Relaxed surfaces of Ti3Rh2Cd3 (P-62m)

Miller indices refer to the conventional cell with roughly a = 7.4 Å, c = 3.0 Å. A slab's termination, or an adsorbate's site, needn't be the most stable one. Unless it was free, the lattice is the bulk crystal's, which may come from another functional.

A (10-10) slab (12 Cd, 8 Rh and 12 Ti atoms), relaxed in RPBE:
32
Lattice="3.0325 0 0 0 14.8303 0 0 0 27.543" pbc="T T F"
Cd 1.516 5.641 7.272
Ti 0 3.084 7.758
Cd 1.516 0.598 8.689
Cd 1.516 8.405 8.659
Rh 1.516 3.696 9.539
Rh 1.516 11.143 9.542
Ti 0 6.018 10.02
Ti 0 13.148 10.138
Ti 0 2.017 11.046
Ti 0 9.676 11.052
Rh 1.516 7.503 11.568
Rh 1.516 14.787 11.644
Cd 1.516 4.599 12.227
Cd 1.516 11.998 12.39
Cd 1.516 2.021 13.748
Ti 0 6.894 13.716
Cd 1.516 9.436 13.795
Ti 0 14.309 13.827
Cd 1.516 4.583 15.153
Cd 1.516 12.014 15.316
Rh 1.516 7.372 15.899
Rh 1.516 0.088 15.975
Ti 0 2.26 16.491
Ti 0 9.432 16.498
Ti 0 5.733 17.405
Ti 0 13.433 17.523
Rh 1.516 3.727 18.001
Rh 1.516 11.111 18.004
Cd 1.516 0.99 18.884
Cd 1.516 8.013 18.854
Ti 0 10.499 19.785
Cd 1.516 13.056 20.271

A (10-10) slab with CO added as an adsorbate (1 C, 24 Cd, 1 O, 16 Rh and 24 Ti atoms), relaxed in RPBE with the first 48 atoms held:
66
Lattice="6.0651 0 0 0 14.8303 0 0 0 27.543" pbc="T T F"
Cd 1.516 5.641 6.022
Cd 4.549 5.641 6.022
Ti 0 3.084 6.508
Ti 3.033 3.084 6.508
Cd 1.516 0.598 7.439
Cd 4.549 0.598 7.439
Cd 1.516 8.405 7.409
Cd 4.549 8.405 7.409
Rh 1.516 3.696 8.289
Rh 4.549 3.696 8.289
Rh 1.516 11.143 8.292
Rh 4.549 11.143 8.292
Ti 0 6.018 8.77
Ti 3.033 6.018 8.77
Ti 0 13.148 8.888
Ti 3.033 13.148 8.888
Ti 0 2.017 9.796
Ti 3.033 2.017 9.796
Ti 0 9.676 9.802
Ti 3.033 9.676 9.802
Rh 1.516 7.503 10.318
Rh 4.549 7.503 10.318
Rh 1.516 14.787 10.394
Rh 4.549 14.787 10.394
Cd 1.516 4.599 10.977
Cd 4.549 4.599 10.977
Cd 1.516 11.998 11.14
Cd 4.549 11.998 11.14
Cd 1.516 2.021 12.498
Cd 4.549 2.021 12.498
Ti 0 6.894 12.466
Ti 3.033 6.894 12.466
Cd 1.516 9.436 12.545
Cd 4.549 9.436 12.545
Ti 0 14.309 12.577
Ti 3.033 14.309 12.577
Cd 1.516 4.583 13.903
Cd 4.549 4.583 13.903
Cd 1.516 12.014 14.066
Cd 4.549 12.014 14.066
Rh 1.516 7.372 14.649
Rh 4.549 7.372 14.649
Rh 1.516 0.088 14.725
Rh 4.549 0.088 14.725
Ti 0 2.26 15.241
Ti 3.033 2.26 15.241
Ti 0 9.432 15.248
Ti 3.033 9.432 15.248
Ti 6.063 5.729 16.149
Ti 3.038 5.738 16.163
Ti 3.037 13.322 16.281
Ti 6.064 13.373 16.264
Rh 1.516 3.715 16.747
Rh 4.548 3.715 16.746
Rh 1.501 11.094 16.72
Rh 4.559 11.074 16.745
Cd 4.554 8.056 17.545
Cd 1.519 0.974 17.605
Cd 4.548 0.962 17.603
Cd 1.526 7.986 17.578
Ti 2.88 10.424 18.68
Ti 0.131 10.413 18.813
Cd 4.555 13.009 18.942
Cd 1.531 13.073 18.958
C 1.66 9.995 20.175
O 0.538 9.808 20.723

A (10-10) slab with CO added as an adsorbate (1 C, 24 Cd, 1 O, 16 Rh and 24 Ti atoms), relaxed in RPBE with the first 48 atoms held:
66
Lattice="6.0651 0 0 0 14.8303 0 0 0 27.543" pbc="T T F"
Cd 1.516 5.641 6.022
Cd 4.549 5.641 6.022
Ti 0 3.084 6.508
Ti 3.033 3.084 6.508
Cd 1.516 0.598 7.439
Cd 4.549 0.598 7.439
Cd 1.516 8.405 7.409
Cd 4.549 8.405 7.409
Rh 1.516 3.696 8.289
Rh 4.549 3.696 8.289
Rh 1.516 11.143 8.292
Rh 4.549 11.143 8.292
Ti 0 6.018 8.77
Ti 3.033 6.018 8.77
Ti 0 13.148 8.888
Ti 3.033 13.148 8.888
Ti 0 2.017 9.796
Ti 3.033 2.017 9.796
Ti 0 9.676 9.802
Ti 3.033 9.676 9.802
Rh 1.516 7.503 10.318
Rh 4.549 7.503 10.318
Rh 1.516 14.787 10.394
Rh 4.549 14.787 10.394
Cd 1.516 4.599 10.977
Cd 4.549 4.599 10.977
Cd 1.516 11.998 11.14
Cd 4.549 11.998 11.14
Cd 1.516 2.021 12.498
Cd 4.549 2.021 12.498
Ti 0 6.894 12.466
Ti 3.033 6.894 12.466
Cd 1.516 9.436 12.545
Cd 4.549 9.436 12.545
Ti 0 14.309 12.577
Ti 3.033 14.309 12.577
Cd 1.516 4.583 13.903
Cd 4.549 4.583 13.903
Cd 1.516 12.014 14.066
Cd 4.549 12.014 14.066
Rh 1.516 7.372 14.649
Rh 4.549 7.372 14.649
Rh 1.516 0.088 14.725
Rh 4.549 0.088 14.725
Ti 0 2.26 15.241
Ti 3.033 2.26 15.241
Ti 0 9.432 15.248
Ti 3.033 9.432 15.248
Ti 3.042 5.774 16.16
Ti 6.054 5.775 16.16
Ti 3.034 13.436 16.271
Ti 6.064 13.436 16.271
Rh 4.55 3.717 16.74
Rh 1.516 11.131 16.759
Rh 4.548 11.116 16.752
Rh 1.515 3.863 16.903
Cd 1.516 1.009 17.565
Cd 4.549 0.964 17.617
Cd 4.549 8.04 17.608
Cd 1.516 8.105 17.578
Ti 3.032 10.536 18.543
Ti 6.064 10.537 18.543
C 1.518 4.503 18.692
Cd 1.515 13.096 19.015
Cd 4.547 13.076 19.025
O 1.52 4.727 19.835
